Relaxed structures: Pm-3m TbHg(110) on P-6m2 MoC(11-20)

3 cells of TbHg(110) on 4 of MoC(11-20), with [1-10] along [1-100]; the film is strained by +1.8% and −3.6% in the plane and +0.4% along its normal. The learned potential PET-MAD placed the film on the substrate, for up to three pairs of terminations. DFT then relaxed up to 6 Å on each side of the interface, with the rest of the substrate held and the rest of the film rigid, and the same atoms of each slab alone.

The interface (32 C, 15 Hg, 32 Mo and 15 Tb atoms), relaxed in r2SCAN+rVV10:
94
Lattice="0 5.0381 0 -11.2787 0 0 0 0 35.84" pbc="T T F"
Mo -8.46 2.451 6.502
Mo -5.64 2.451 6.502
Mo -2.82 2.451 6.502
Mo -0.001 2.451 6.502
C -9.87 1.009 6.607
C -7.05 1.009 6.607
C -4.23 1.009 6.607
C -1.411 1.009 6.607
Mo -8.459 0.021 7.844
Mo -5.639 0.021 7.844
Mo -2.82 0.021 7.844
Mo 0 0.021 7.844
C -9.871 3.391 7.847
C -7.052 3.391 7.847
C -4.232 3.391 7.847
C -1.412 3.391 7.847
C -9.871 0.836 9.314
C -7.051 0.836 9.314
C -4.232 0.836 9.314
C -1.412 0.836 9.314
Mo -8.459 2.522 9.309
Mo -5.64 2.522 9.309
Mo -2.82 2.522 9.309
Mo 0 2.522 9.309
Mo -8.458 0.002 10.75
Mo -5.639 0.002 10.75
Mo -2.819 0.002 10.75
Mo 0.001 0.002 10.75
C -9.871 3.362 10.757
C -7.051 3.362 10.757
C -4.232 3.362 10.757
C -1.412 3.362 10.757
C -9.87 0.845 12.199
C -7.049 0.845 12.199
C -4.229 0.844 12.201
C -1.412 0.843 12.2
Mo -8.459 2.522 12.211
Mo -5.639 2.52 12.209
Mo -2.82 2.519 12.209
Mo -0.001 2.52 12.209
Mo -8.459 0.012 13.646
Mo -5.638 0.008 13.642
Mo -2.82 0.003 13.646
Mo -0.002 0.008 13.642
C -9.87 3.363 13.653
C -7.049 3.363 13.653
C -4.226 3.356 13.66
C -1.414 3.356 13.659
C -4.215 0.838 15.106
C -1.427 0.842 15.105
C -9.873 0.869 15.103
C -7.044 0.868 15.103
Mo -8.46 2.538 15.146
Mo -5.638 2.535 15.132
Mo -2.821 2.532 15.141
Mo -0.002 2.535 15.133
C -9.877 3.526 16.392
C -7.041 3.523 16.392
C -4.256 3.415 16.532
C -1.387 3.435 16.506
Mo -8.46 5.028 16.489
Mo -5.632 5.016 16.47
Mo -2.821 4.995 16.494
Mo -0.006 5.019 16.468
Tb -10.294 2.44 18.407
Tb -6.521 2.443 18.394
Tb -2.778 2.48 18.358
Hg -4.526 0.053 19.113
Hg -1.034 0.055 19.118
Hg -8.397 0.024 19.209
Hg -4.641 2.542 21.133
Hg -0.91 2.54 21.141
Hg -8.408 2.513 21.273
Tb -10.334 0.006 21.479
Tb -6.485 0.007 21.493
Tb -2.777 0.013 21.554
Hg -8.412 0.017 24.059
Hg -4.653 0.017 24.059
Hg -0.893 0.017 24.059
Tb -10.292 2.536 24.059
Tb -6.532 2.536 24.059
Tb -2.773 2.536 24.059
Tb -10.292 0.006 26.648
Tb -6.533 0.006 26.648
Tb -2.773 0.006 26.648
Hg -8.408 2.527 26.76
Hg -4.648 2.527 26.76
Hg -0.889 2.527 26.76
Hg -8.419 0.01 29.255
Hg -4.66 0.01 29.255
Hg -0.9 0.01 29.255
Tb -10.296 2.525 29.355
Tb -6.537 2.525 29.355
Tb -2.777 2.525 29.355

The strained slab of Pm-3m TbHg(110) alone (15 Hg and 15 Tb atoms), relaxed in r2SCAN+rVV10:
30
Lattice="0 5.0381 0 -11.2787 0 0 0 0 24" pbc="T T F"
Tb -10.305 2.48 6.779
Tb -6.545 2.48 6.779
Tb -2.785 2.48 6.779
Hg -8.425 4.999 6.924
Hg -4.665 4.999 6.924
Hg -0.906 4.999 6.924
Hg -8.425 2.479 9.311
Hg -4.666 2.479 9.311
Hg -0.906 2.479 9.312
Tb -10.305 4.999 9.45
Tb -6.545 4.999 9.449
Tb -2.786 4.999 9.45
Tb -10.304 2.483 12.003
Tb -6.545 2.483 12.003
Tb -2.785 2.483 12.003
Hg -8.425 5.002 12.003
Hg -4.665 5.002 12.003
Hg -0.905 5.002 12.003
Tb -10.304 4.99 14.591
Tb -6.545 4.99 14.591
Tb -2.785 4.99 14.591
Hg -8.42 2.474 14.704
Hg -4.66 2.474 14.704
Hg -0.901 2.474 14.704
Hg -8.431 4.995 17.199
Hg -4.672 4.995 17.199
Hg -0.912 4.995 17.199
Tb -10.309 2.472 17.298
Tb -6.549 2.472 17.298
Tb -2.789 2.472 17.298
